Relaxed structures from a DFT study of an O vacancy near the interface of amorphous Al2O3 on amorphous In3GaZn2O8

They can include metastable forms and reference structures, such as a clean host or a free molecule. Learned potentials proposed many of the starting structures, and made any amorphous part.

A periodic cell (Al52Ga10In30O157Zn20, charge +1, net moment 1 μB), relaxed in r2SCAN:
269
Lattice="11 0 0 0 11 0 0 0 26.1985" pbc="T T T"
O 7.618 9.509 0.22
O 0.275 10.045 0.333
In 8.22 3.506 0.395
O 5.561 7.216 0.646
Zn 3.52 0.304 0.675
In 2.578 3.75 0.703
Ga 5.763 5.32 1.049
Zn 7.406 0.309 1.091
O 6.013 3.129 1.116
O 9.302 5.092 1.058
In 3.474 7.452 1.099
In 9.414 8.996 1.099
O 1.309 7.723 1.153
O 3.891 5.227 1.421
In 0.141 5.985 1.463
O 9.104 2.156 1.713
Zn 10.978 2.466 1.738
O 3.25 9.683 1.716
O 3.26 1.979 1.855
Zn 1.337 9.636 2.047
O 1.049 3.978 2.306
O 5.943 0.077 2.402
O 9.476 7.419 2.42
O 8.838 10.502 2.53
O 0.842 0.788 2.579
Zn 8.479 5.666 2.739
In 5.333 2.05 2.756
O 6.549 5.628 2.754
O 3.924 7.267 3.159
Zn 4.155 5.167 3.432
Ga 10.304 0.072 3.515
Ga 2.343 1.526 3.469
Zn 8.841 2.711 3.564
O 0.595 6.497 3.643
In 4.29 9.445 3.553
O 0.206 9.418 3.658
O 7.151 1.934 3.952
O 9.457 4.467 4.043
O 4.725 3.475 4.135
O 3.604 0.384 4.235
Ga 10.197 7.69 4.157
O 6.146 8.9 4.221
In 7.242 10.68 4.213
Zn 2.34 7.107 4.334
In 0.666 4.423 4.36
O 10.018 1.479 4.606
In 6.431 6.873 4.598
O 2.69 5.267 4.831
O 1.773 2.557 4.89
O 8.549 7.111 5.022
O 2.943 8.735 5.221
Zn 1.165 9.468 5.411
In 6.287 2.876 5.615
O 8.843 10.147 5.581
O 6.85 4.986 5.683
O 10.845 8.074 5.925
Zn 4.3 0.5 6.05
O 6.329 0.48 6.012
In 8.963 4.948 6.102
In 3.105 3.912 6.265
O 0.134 4.84 6.336
O 5.13 6.904 6.266
In 9.161 1.029 6.498
Zn 1.171 1.584 6.537
O 4.49 2.384 6.601
O 8.106 2.934 6.749
In 8.882 8.392 6.883
O 1.134 10.656 6.88
Zn 0.385 6.56 7.114
In 3.89 8.252 7.138
Zn 5.858 5.47 7.329
O 10.596 2.05 7.487
O 4.281 10.298 7.611
O 9.355 6.395 7.672
O 2.112 2.813 7.767
O 1.792 7.755 7.88
O 7.151 8.716 7.995
In 6.428 10.742 8.02
O 4.157 4.709 8.082
Ga 0.922 9.46 8.238
O 8.363 0.537 8.404
In 3.996 2.516 8.709
O 10.167 9.113 8.785
O 5.947 1.701 8.915
In 7.778 2.765 8.864
O 6.819 4.809 8.918
In 0.359 3.007 9.123
O 4.374 8.02 9.249
Zn 8.625 5.584 9.282
O 9.429 3.84 9.744
Zn 2.267 7.488 9.836
In 6.556 8.153 9.941
O 1.8 9.632 9.859
In 3.941 10.095 9.871
O 3.243 1.059 10.005
In 4.799 5.193 10.059
In 9.239 0.071 10.218
O 6.071 10.204 10.194
O 10.846 1.318 10.374
O 1.795 3.731 10.422
O 8.493 7.188 10.427
Ga 10.149 8.034 10.35
O 0.514 6.879 10.627
Zn 1.485 0.42 10.681
O 4.61 3.236 10.716
Zn 5.946 1.627 10.92
O 7.945 1.677 10.902
O 3.188 6.292 11.066
O 6.009 6.463 11.163
O 9.839 9.5 11.524
Ga 2.981 2.743 11.574
In 9.22 2.952 11.91
In 1.403 5.296 11.882
O 3.736 9.512 11.991
Zn 7.863 6.388 12.167
O 2.092 1.282 12.331
In 4.487 7.453 12.301
O 10.808 4.021 12.521
O 6.261 8.558 12.643
O 5.29 1.216 12.671
O 7.971 4.548 12.672
Zn 5.512 10.33 12.747
O 2.881 4.066 12.856
O 10.012 1.386 13.316
Ga 9.923 8.954 13.306
O 8.701 7.553 13.521
Ga 0.837 1.428 13.627
In 2.455 9.462 13.621
O 0.626 8.356 13.7
O 3.391 7.526 13.995
O 0.945 5.644 14.074
Ga 5.879 2.01 14.19
O 5.628 3.859 14.241
Al 7.423 4.196 14.3
Al 10.979 4.214 14.255
Zn 3.797 4.46 14.396
O 7.693 2.412 14.459
In 7.127 8.53 14.561
O 6.313 10.458 14.641
O 1.288 10.911 14.563
O 0.916 2.835 14.795
O 9.394 9.924 14.817
Al 0.769 7.101 14.952
In 9.163 1.093 15.234
O 9.511 4.438 15.265
O 7.269 5.68 15.359
O 3.102 9.406 15.686
O 10.224 7.267 15.845
Al 3.647 7.657 15.838
O 5.235 1.577 15.921
O 4.04 5.793 15.891
O 5.627 7.697 15.924
Al 8.935 6.044 15.981
O 1.932 6.95 16.237
Al 1.843 10.518 16.247
Al 6.116 0.061 16.262
O 3.02 3.559 16.275
Al 9.774 8.962 16.293
Al 5.748 5.878 16.401
Al 1.281 2.669 16.566
O 8.096 8.417 16.612
O 7.803 0.403 16.741
Al 2.365 5.237 16.682
O 2.121 1.138 16.816
O 10.423 2.059 16.821
Al 4.548 2.896 16.937
O 0.294 9.716 16.927
O 0.662 4.403 16.951
Al 9.777 3.724 17.2
O 5.724 4.215 17.226
O 5.506 9.853 17.388
Al 6.541 8.29 17.484
O 8.862 5.284 17.582
O 8.029 2.942 17.73
O 3.868 7.758 17.875
O 6.584 6.448 17.979
Al 7.263 4.497 18.108
O 2.61 10.259 18.184
Al 7.876 1.284 18.266
Al 4.098 9.412 18.343
O 4.21 2.072 18.437
O 2.529 5.328 18.445
Al 2.552 1.156 18.643
O 1.442 2.639 18.625
Al 0.847 9.642 18.655
O 10.201 3.618 19.025
Al 2.7 6.983 18.952
O 6.455 0.662 19.137
Al 1.071 4.409 19.055
O 9.28 0.888 19.241
Al 10.79 1.904 19.189
O 1.337 8.044 19.205
O 6.829 8.599 19.243
O 10.181 9.174 19.344
O 0.816 0.295 19.403
O 0.076 5.828 19.535
Al 7.205 6.867 19.694
Al 5.069 1.611 19.949
O 7.493 4.78 19.872
Al 9.441 5.085 19.904
Al 10.651 7.516 19.957
O 8.917 6.856 20.055
O 4.514 9.412 20.14
Al 6.386 10.068 20.259
Al 9.507 10.48 20.287
O 3.318 0.948 20.371
O 3.401 6.782 20.563
O 0.11 2.013 20.939
O 1.785 4.242 20.899
O 5.916 6.444 20.874
O 5.908 2.893 20.968
O 7.988 10.272 21.076
Al 1.038 0.426 21.256
Al 6.145 4.69 21.296
Al 4.786 7.811 21.278
O 5.566 0.435 21.363
O 2.043 9.934 21.54
Al 3.767 10.562 21.467
O 9.864 4.641 21.612
Al 2.869 5.464 21.621
O 0.077 7.567 21.701
O 10.508 10.602 21.757
Al 1.014 3.036 21.965
O 6.135 8.831 21.959
O 4.311 4.582 22.199
Al 6.506 1.741 22.298
Al 1.694 8.261 22.362
Al 0.079 5.814 22.501
O 3.59 8.308 22.59
Al 7.512 9.608 22.631
O 1.642 1.461 22.682
O 8.178 2.323 22.686
O 7.168 4.896 22.837
O 1.827 6.345 22.758
Al 8.816 4.142 22.974
Al 10.378 9.941 23.346
O 4.006 10.985 23.264
O 0.668 4.014 23.36
O 8.94 8.905 23.432
O 7.028 0.098 23.564
Al 4.207 3.524 23.597
O 5.652 2.494 23.719
O 9.755 5.879 23.736
Al 2.84 1.122 23.875
O 0.802 9.03 23.875
O 4.936 6.382 24.116
Al 8.597 1.533 24.238
Al 4.104 7.882 24.208
Al 6.528 5.794 24.251
Al 5.412 10.772 24.341
O 10.05 0.4 24.426
Al 9.189 7.375 24.393
O 9.354 3.348 24.607
O 7.503 7.17 24.836
O 5.347 9.079 24.811
Al 0.088 3.814 24.995
O 2.179 0.486 25.344
O 2.774 8.023 25.344
O 4.001 3.384 25.357
Al 0.444 0.59 25.617
Al 5.668 2.468 25.62
O 6.638 4.701 25.637
Al 1.002 8.434 25.62
O 5.027 0.772 25.738
O 7.499 1.701 25.657
O 10.268 7.776 25.714
Al 6.529 8.273 25.859
O 0.426 2.322 25.984
O 1.034 4.933 25.984

A periodic cell (Al52Ga10In30O157Zn20, charge +1, net moment 1 μB), relaxed in r2SCAN:
269
Lattice="11 0 0 0 11 0 0 0 26.1985" pbc="T T T"
O 7.616 9.385 0.267
O 0.206 9.982 0.342
In 8.43 3.325 0.437
O 5.378 7.126 0.439
Zn 3.529 0.193 0.69
In 2.412 3.548 0.685
O 6.149 3.232 0.821
O 9.131 5.112 0.939
Ga 5.571 5.254 0.868
In 3.337 7.371 1.08
O 1.213 7.652 1.117
In 9.423 8.875 1.146
Zn 7.601 0.196 1.189
O 3.746 5.061 1.313
In 0.061 5.88 1.477
O 3.222 9.574 1.712
O 3.287 1.889 1.834
O 9.11 1.935 1.754
Zn 0.015 2.127 1.846
Zn 1.29 9.654 2.057
O 5.995 0.115 2.293
O 0.912 3.8 2.289
O 9.445 7.263 2.421
In 5.417 2.075 2.603
O 6.407 5.575 2.579
O 8.844 10.356 2.598
O 0.896 0.598 2.717
Zn 8.335 5.578 2.686
O 3.875 7.142 3.104
Zn 4.17 5.098 3.365
Ga 2.409 1.42 3.511
Zn 8.882 2.642 3.592
O 0.588 6.363 3.614
In 4.205 9.314 3.576
O 0.186 9.243 3.667
Ga 10.184 10.829 3.82
O 7.161 1.909 3.906
O 4.766 3.4 3.999
O 9.401 4.443 3.985
O 6.123 8.851 4.113
Ga 10.196 7.548 4.154
In 7.167 10.655 4.184
O 3.663 0.276 4.251
In 0.658 4.294 4.343
Zn 2.317 6.98 4.338
O 10.086 1.472 4.614
In 6.409 6.835 4.571
O 2.7 5.15 4.781
O 1.82 2.479 4.906
O 8.523 7.088 5.028
O 2.926 8.606 5.217
Zn 1.168 9.354 5.423
O 8.958 10.182 5.431
In 6.266 2.857 5.556
O 6.819 4.957 5.621
O 10.84 7.974 5.923
O 6.381 0.459 6.011
Zn 4.327 0.489 6.06
In 8.946 4.925 6.074
In 3.052 3.906 6.323
O 0.126 4.79 6.297
O 5.136 6.89 6.253
In 9.142 1.059 6.496
Zn 1.171 1.527 6.549
O 4.49 2.388 6.572
O 8.081 2.939 6.731
O 1.121 10.594 6.849
In 8.917 8.354 6.872
Zn 0.385 6.489 7.145
In 3.888 8.216 7.152
Zn 5.853 5.443 7.308
O 10.602 2.036 7.493
O 4.298 10.272 7.601
O 9.36 6.342 7.662
O 2.112 2.755 7.796
O 1.788 7.719 7.888
O 7.178 8.715 7.932
In 6.436 10.734 8.035
O 4.146 4.701 8.085
Ga 0.926 9.435 8.245
O 8.372 0.533 8.396
In 4.01 2.502 8.716
O 10.168 9.086 8.768
O 5.954 1.693 8.922
In 7.774 2.773 8.862
O 6.813 4.815 8.906
In 0.359 2.984 9.147
O 4.399 7.996 9.238
Zn 8.633 5.57 9.291
O 9.428 3.827 9.755
Zn 2.253 7.494 9.852
In 6.568 8.121 9.88
O 1.817 9.619 9.855
In 3.963 10.077 9.876
O 3.273 1.038 10.011
In 4.788 5.218 10.062
In 9.231 0.084 10.232
O 6.102 10.165 10.176
O 10.868 1.289 10.375
O 1.802 3.741 10.427
O 8.491 7.185 10.417
Ga 10.143 8.04 10.356
O 0.503 6.879 10.627
Zn 1.516 0.415 10.695
O 4.61 3.252 10.714
Zn 5.946 1.671 10.936
O 7.946 1.695 10.913
O 3.19 6.321 11.079
O 6.008 6.485 11.172
O 9.84 9.507 11.525
Ga 2.988 2.773 11.595
In 9.204 2.982 11.942
In 1.407 5.317 11.881
O 3.749 9.537 11.999
Zn 7.852 6.443 12.184
O 2.101 1.307 12.341
In 4.495 7.477 12.324
O 10.815 4.041 12.521
O 5.287 1.24 12.678
O 7.968 4.595 12.68
O 6.263 8.575 12.693
Zn 5.525 10.353 12.755
O 2.899 4.105 12.864
O 10.03 1.436 13.343
Ga 9.943 8.986 13.317
O 8.718 7.585 13.539
In 2.479 9.519 13.649
Ga 0.857 1.47 13.651
O 0.651 8.411 13.706
O 3.401 7.579 14.018
O 0.952 5.698 14.056
Ga 5.878 2.037 14.198
O 5.609 3.89 14.24
Al 0.011 4.255 14.248
Al 7.387 4.234 14.291
O 7.695 2.457 14.447
Zn 3.776 4.485 14.437
In 7.161 8.601 14.581
O 6.343 10.537 14.642
O 1.31 10.963 14.599
O 0.976 2.897 14.796
O 9.415 9.968 14.825
Al 0.795 7.148 14.951
In 9.172 1.148 15.255
O 9.568 4.48 15.279
O 7.286 5.698 15.379
O 3.121 9.46 15.716
O 10.244 7.319 15.842
O 5.247 1.637 15.942
O 4.057 5.851 15.922
Al 3.657 7.712 15.861
O 5.642 7.747 15.936
Al 8.971 6.078 15.959
O 1.948 7.006 16.245
Al 6.134 0.126 16.269
O 3.047 3.627 16.313
Al 9.799 9.011 16.308
Al 1.86 10.571 16.291
Al 5.764 5.933 16.42
Al 1.315 2.728 16.576
O 8.107 8.485 16.62
Al 2.399 5.317 16.74
O 7.819 0.45 16.763
O 2.144 1.201 16.846
O 10.467 2.115 16.799
Al 4.562 2.941 16.976
O 0.71 4.464 16.987
O 0.314 9.75 16.968
Al 9.822 3.773 17.184
O 5.742 4.265 17.246
O 5.504 9.923 17.371
Al 6.535 8.371 17.468
O 8.908 5.341 17.572
O 8.074 2.987 17.658
O 3.899 7.822 17.939
O 6.621 6.5 17.987
Al 7.318 4.538 18.053
O 2.598 10.317 18.198
Al 7.879 1.355 18.276
Al 4.109 9.499 18.366
O 4.203 2.123 18.476
O 2.564 5.422 18.504
Al 2.547 1.215 18.69
O 1.461 2.703 18.669
Al 0.885 9.694 18.709
O 10.228 3.671 19.018
Al 1.096 4.483 19.067
Al 2.802 7.048 19.096
O 6.453 0.77 19.162
Al 10.812 1.973 19.232
O 6.824 8.699 19.217
O 9.286 0.971 19.259
O 1.411 8.11 19.339
O 0.804 0.367 19.442
O 10.204 9.224 19.357
O 0.081 5.903 19.515
Al 7.216 7.018 19.653
O 7.608 4.689 19.814
Al 9.463 5.135 19.861
Al 5.028 1.653 19.998
O 8.907 6.901 20.028
Al 10.652 7.57 19.963
O 4.515 9.638 20.101
Al 6.326 10.141 20.259
Al 9.506 10.541 20.274
O 3.285 1.021 20.44
O 3.505 6.767 20.719
O 1.761 4.345 20.918
O 6.034 6.412 20.853
O 0.122 2.101 20.998
O 5.846 2.993 21.01
O 7.977 10.3 21.041
Al 6.402 4.685 21.144
Al 1.017 0.541 21.32
O 5.593 0.529 21.419
O 1.927 10.036 21.547
Al 3.69 10.549 21.518
O 9.851 4.713 21.582
Al 4.883 7.613 21.645
O 10.996 7.642 21.721
Al 2.844 5.477 21.758
O 10.453 10.692 21.78
O 6.125 8.886 21.936
Al 1.068 3.122 21.993
Al 6.465 1.84 22.305
Al 1.63 8.357 22.334
O 4.078 4.514 22.511
Al 0.042 5.883 22.499
O 3.512 8.626 22.547
Al 7.512 9.649 22.588
O 8.159 2.358 22.665
O 1.718 1.617 22.775
O 7.176 4.897 22.796
O 1.782 6.477 22.779
Al 8.859 4.209 22.981
O 3.975 0.173 23.308
Al 10.335 9.891 23.305
O 0.62 4.113 23.351
O 5.006 6.864 23.363
O 8.873 8.875 23.43
O 7.06 0.101 23.587
O 9.668 5.881 23.706
O 5.676 2.477 23.844
O 0.757 9.036 23.884
Al 4.461 3.811 24.002
Al 6.323 5.925 23.973
Al 2.833 1.286 24.083
Al 8.636 1.456 24.127
Al 4.002 8.096 24.145
Al 5.395 10.785 24.277
O 10.055 0.35 24.387
Al 9.081 7.345 24.4
O 9.36 3.323 24.589
O 7.384 7.056 24.843
O 5.309 9.123 24.824
O 3.272 2.87 24.915
Al 0.101 3.748 24.972
O 5.5 4.823 25.096
O 2.716 7.966 25.304
O 2.156 0.345 25.392
Al 0.423 0.49 25.593
O 7.677 1.57 25.649
Al 5.985 2.147 25.583
Al 0.927 8.383 25.603
O 10.195 7.728 25.683
O 5.075 0.685 25.772
Al 6.464 8.248 25.861
O 0.389 2.234 25.99
O 0.957 4.869 26.01

A periodic cell (Al52Ga10In30O157Zn20, charge +2), relaxed in r2SCAN:
269
Lattice="11 0 0 0 11 0 0 0 26.1985" pbc="T T T"
O 7.654 9.513 0.23
O 0.275 10.002 0.317
In 8.21 3.446 0.433
In 2.558 3.62 0.64
O 5.52 7.292 0.644
Zn 3.54 0.204 0.67
O 6.007 2.882 0.863
Ga 5.81 5.486 1.094
In 3.402 7.387 1.123
In 9.435 8.911 1.109
Zn 7.64 0.297 1.234
O 9.427 4.865 1.213
O 1.256 7.702 1.16
O 3.95 5.109 1.277
In 0.186 5.909 1.515
O 9.044 2.002 1.709
Zn 10.932 2.411 1.748
O 3.258 9.592 1.713
O 3.278 1.9 1.79
Zn 1.333 9.632 2.039
O 1.097 3.864 2.308
O 6.014 0 2.363
O 9.514 7.321 2.408
O 0.847 0.732 2.579
In 5.384 1.965 2.641
O 8.895 10.377 2.587
O 6.599 5.61 2.764
Zn 8.533 5.583 2.809
O 3.913 7.128 3.134
Ga 2.365 1.494 3.45
Zn 4.139 5.063 3.385
Zn 8.868 2.623 3.592
In 4.283 9.373 3.561
Ga 10.34 10.984 3.577
O 0.621 6.41 3.654
O 0.248 9.341 3.67
O 7.165 1.872 3.918
O 4.793 3.391 3.978
O 9.49 4.366 4.103
O 3.614 0.328 4.203
Ga 10.225 7.622 4.159
O 6.136 8.836 4.219
In 7.23 10.622 4.244
In 0.692 4.332 4.367
Zn 2.364 7.015 4.378
O 10.048 1.416 4.625
In 6.454 6.82 4.64
O 2.727 5.17 4.814
O 1.789 2.492 4.891
O 8.573 7.055 5.003
O 2.959 8.666 5.202
Zn 1.191 9.404 5.434
In 6.263 2.845 5.555
O 8.846 10.111 5.592
O 6.864 4.94 5.687
O 10.86 8.014 5.92
Zn 4.284 0.514 6.036
O 6.309 0.463 6.002
In 8.998 4.841 6.15
O 5.101 6.837 6.26
In 3.004 3.946 6.387
O 0.227 4.801 6.355
In 9.177 0.985 6.528
Zn 1.158 1.547 6.539
O 4.46 2.42 6.557
O 8.075 2.876 6.737
In 8.905 8.338 6.886
O 1.077 10.625 6.871
Zn 0.401 6.527 7.138
In 3.912 8.227 7.142
Zn 5.845 5.413 7.332
O 10.579 2.124 7.435
O 4.274 10.283 7.587
O 9.366 6.319 7.665
O 2.106 2.726 7.816
O 1.809 7.737 7.872
O 7.139 8.672 7.938
In 6.434 10.713 8.005
O 4.128 4.695 8.115
Ga 0.917 9.434 8.245
O 8.37 0.51 8.428
In 4.015 2.478 8.707
O 10.168 9.037 8.75
O 5.946 1.669 8.91
In 7.763 2.743 8.862
O 6.803 4.785 8.925
In 0.34 2.974 9.143
O 4.386 8 9.237
Zn 8.614 5.557 9.3
O 9.408 3.811 9.758
Zn 2.254 7.484 9.841
In 6.555 8.12 9.895
O 1.81 9.604 9.853
In 3.959 10.071 9.866
O 3.271 1.026 10.011
In 4.778 5.192 10.086
O 6.098 10.168 10.161
In 9.195 0.086 10.284
O 10.865 1.248 10.312
Ga 10.135 8.022 10.347
O 1.767 3.735 10.432
O 8.48 7.173 10.416
O 0.502 6.87 10.624
Zn 1.51 0.397 10.677
O 4.596 3.227 10.711
Zn 5.92 1.627 10.927
O 7.919 1.695 10.923
O 3.178 6.307 11.078
O 5.994 6.477 11.167
O 9.819 9.488 11.518
Ga 2.965 2.76 11.577
In 9.159 3.001 11.946
In 1.385 5.308 11.889
O 3.735 9.533 11.99
Zn 7.833 6.434 12.183
O 2.075 1.299 12.321
In 4.477 7.474 12.313
O 10.766 4.066 12.532
O 5.279 1.229 12.684
O 7.934 4.595 12.692
O 6.245 8.57 12.678
Zn 5.495 10.343 12.784
O 2.878 4.089 12.851
O 9.992 1.405 13.284
Ga 9.913 8.969 13.311
O 8.694 7.572 13.538
Ga 0.814 1.463 13.609
In 2.441 9.502 13.616
O 0.618 8.386 13.7
O 3.371 7.57 14.001
O 0.947 5.671 14.093
Ga 5.875 2.041 14.193
O 5.615 3.889 14.264
Al 7.405 4.239 14.326
Al 10.955 4.259 14.263
O 7.691 2.451 14.45
Zn 3.783 4.485 14.398
In 7.128 8.567 14.58
O 1.264 10.951 14.555
O 6.323 10.502 14.656
O 0.902 2.874 14.774
O 9.378 9.95 14.815
Al 0.765 7.138 14.958
In 9.156 1.12 15.22
O 9.493 4.489 15.286
O 7.256 5.718 15.392
O 3.09 9.46 15.684
Al 3.636 7.711 15.838
O 5.238 1.62 15.931
O 4.027 5.839 15.884
O 10.222 7.311 15.858
O 5.617 7.746 15.936
Al 8.924 6.098 16.008
Al 1.826 10.569 16.238
Al 6.123 0.11 16.274
O 3.009 3.599 16.265
O 1.923 6.999 16.251
Al 9.766 9.006 16.302
Al 5.727 5.929 16.412
Al 1.253 2.706 16.547
O 8.091 8.444 16.631
Al 2.362 5.278 16.666
O 7.812 0.443 16.755
O 2.108 1.189 16.809
O 10.398 2.106 16.772
Al 4.539 2.94 16.933
O 0.278 9.777 16.931
O 0.654 4.441 16.956
Al 9.75 3.751 17.196
O 5.701 4.267 17.24
O 5.505 9.91 17.403
Al 6.526 8.339 17.493
O 8.857 5.33 17.616
O 8.014 2.997 17.728
O 3.859 7.826 17.86
O 6.565 6.498 17.997
Al 7.241 4.549 18.11
O 2.597 10.324 18.189
Al 7.891 1.338 18.27
Al 4.084 9.477 18.342
O 4.205 2.126 18.445
O 2.522 5.378 18.431
Al 2.539 1.215 18.633
O 1.421 2.679 18.629
Al 0.831 9.709 18.657
Al 2.669 7.048 18.902
O 10.194 3.656 19.026
Al 1.046 4.465 19.009
O 6.461 0.736 19.145
O 1.319 8.11 19.196
O 9.29 0.963 19.265
Al 10.804 1.962 19.261
O 6.804 8.653 19.258
O 0.813 0.341 19.447
O 10.165 9.235 19.35
O 0.059 5.891 19.494
Al 7.192 6.925 19.704
O 7.461 4.83 19.878
Al 9.427 5.146 19.857
Al 10.641 7.574 19.946
Al 5.076 1.693 19.955
O 8.904 6.912 20.056
O 4.492 9.492 20.147
Al 6.385 10.148 20.247
Al 9.54 10.554 20.304
O 3.258 1.041 20.376
O 3.388 6.867 20.51
O 1.76 4.307 20.858
O 5.918 6.509 20.913
O 0.136 2.055 21.007
O 5.915 2.935 21.033
O 7.998 10.351 21.072
Al 4.776 7.891 21.233
Al 1.125 0.498 21.297
O 5.526 0.51 21.348
Al 6.14 4.738 21.282
Al 2.859 5.519 21.527
Al 3.77 10.706 21.462
O 9.839 4.699 21.567
O 2.106 9.96 21.607
O 0.09 7.604 21.694
O 10.573 10.648 21.761
Al 1.062 3.115 21.971
O 6.108 8.916 21.954
O 4.291 4.637 22.123
Al 6.465 1.782 22.387
Al 1.73 8.262 22.367
Al 0.061 5.848 22.47
Al 7.504 9.682 22.608
O 1.806 1.639 22.713
O 8.174 2.349 22.718
O 1.832 6.345 22.731
O 3.643 8.15 22.661
O 7.149 4.919 22.881
Al 8.839 4.222 22.956
O 3.944 0.159 23.251
O 0.603 4.095 23.335
Al 10.434 9.947 23.323
O 8.94 8.988 23.415
O 6.843 0.096 23.518
O 9.677 5.934 23.675
Al 4.409 4.088 23.787
O 5.654 2.722 23.87
O 0.821 8.992 23.884
Al 2.903 1.377 24.047
Al 8.841 1.659 24.206
Al 4.057 7.577 24.249
Al 5.272 10.558 24.209
O 4.842 5.876 24.332
Al 9.146 7.443 24.334
O 10.172 0.432 24.378
Al 6.635 5.758 24.357
O 9.398 3.41 24.61
O 3.268 3.077 24.741
O 7.428 7.271 24.749
O 5.252 8.884 24.75
Al 0.142 3.827 24.997
O 2.724 7.798 25.341
O 2.216 0.465 25.374
Al 5.97 2.025 25.519
Al 0.496 0.557 25.635
O 5.029 0.565 25.645
O 7.707 1.578 25.569
Al 0.969 8.36 25.611
O 10.225 7.744 25.678
O 6.869 4.903 25.858
Al 6.513 8.343 25.875
O 0.429 2.309 25.988
O 1.074 4.93 26.001
